Crystal record: LaSnO2Br (Cm)

LaSnO2Br was modelled from LaPbO2Br (I4mm; itself a constructed crystal) by replacing Pb by Sn, then rearranging the La and Sn atoms into a pattern of space group Cm.

We optimised the atoms and lattice with plane-wave PBEsol in VASP, keeping the symmetry. We then ran the hybrid HSE06 (VASP) on the result. For comparison we relaxed it with the machine-learned potential MACE-MPA-0 and r2SCAN (VASP).

Computing times, on virtual CPUs of a shared AMD EPYC server
Method | k-points | One run
PBEsol (VASP) | 5×5×5 | 4.9 min on 12 CPUs
r2SCAN (VASP) | 5×5×5 | 6.2 min on 16 CPUs
HSE06 (VASP) | 3×3×3 | 19 min on 16 CPUs
MACE-MPA-0 | n/a | under 1 s on 1 CPU
One run is the wall time to compute the 15-atom cell from scratch, at fixed geometry with those k-points, plus any analysis of its bands, orbitals and charges, which differs between methods.

The formation energy's elemental references include the Br2 molecule.

Monoclinic, Cm (No. 8), with a = 12.809 Å, b = 5.677 Å, c = 10.509 Å, β = 126.6°
O 4b (0.3277, 0.252, 0.8314), 4b (0.1563, 0.246, 0.4998), 4b (0.0078, 0.251, 0.1708)
Br 2a (0.0318, 0, 0.7072), 2a (0.3158, 0, 0.2963), 2a (0.6668, 0, 0.9886)
La 2a (0.3322, 0, 0.0118), 2a (0.6451, 0, 0.6659), 2a (0.0079, 0, 0.9969)
Sn 2a (0.9920, 0, 0.3325), 2a (0.3209, 0, 0.6543), 2a (0.6750, 0, 0.3426)

La has 4 Br at 3.12 to 3.65 and 4 O at 2.32 to 2.37 Å; Sn has 4 O at 2.22 to 2.32 Å.

Method | Band gap (eV) | Formation energy (eV/atom) | Volume per atom (Å³) | Bulk modulus (GPa)
PBEsol | 2.31 | −2.365 | 20.44 | n/a
HSE06 | 3.18 | n/a | n/a | n/a
MACE-MPA-0 | n/a | −2.424 | 21.13 | 45
r2SCAN | 2.74 | −2.522 | 21.28 | n/a

In PBEsol the gap is nearly direct in this ordered cell; the valence edge is mainly Sn s and O p.

At 0 K, MACE-MPA-0 finds no imaginary vibration in a supercell of 60 atoms. In PBEsol another ordering, of space group Fmm2, lies 31 meV/atom lower.